Relaxed crystal structures

La3TiO (Pm-3m), relaxed in r2SCAN+rVV10:
{"group": "Pm-3m", "cell": {"a": 5.053}, "sites": [["La", "3c", 0, 0.5, 0.5], ["Ti", "1a", 0, 0, 0], ["O", "1b", 0.5, 0.5, 0.5]]}

Sc3HfO (P4/mmm), relaxed in r2SCAN+rVV10:
{"group": "P4/mmm", "cell": {"a": 4.595, "c": 4.371}, "sites": [["Sc", "1a", 0, 0, 0], ["Sc", "2e", 0, 0.5, 0.5], ["Hf", "1c", 0.5, 0.5, 0], ["O", "1b", 0, 0, 0.5]]}

La3HfO (Pm-3m), relaxed in r2SCAN+rVV10:
{"group": "Pm-3m", "cell": {"a": 5.053}, "sites": [["La", "3c", 0, 0.5, 0.5], ["Hf", "1a", 0, 0, 0], ["O", "1b", 0.5, 0.5, 0.5]]}

Lu3ZrO (Pm-3m), relaxed in r2SCAN+rVV10:
{"group": "Pm-3m", "cell": {"a": 4.721}, "sites": [["Lu", "3c", 0, 0.5, 0.5], ["Zr", "1a", 0, 0, 0], ["O", "1b", 0.5, 0.5, 0.5]]}

Sc3HfO (Pm-3m), relaxed in PBEsol:
{"group": "Pm-3m", "cell": {"a": 4.451}, "sites": [["Sc", "3c", 0, 0.5, 0.5], ["Hf", "1a", 0, 0, 0], ["O", "1b", 0.5, 0.5, 0.5]]}
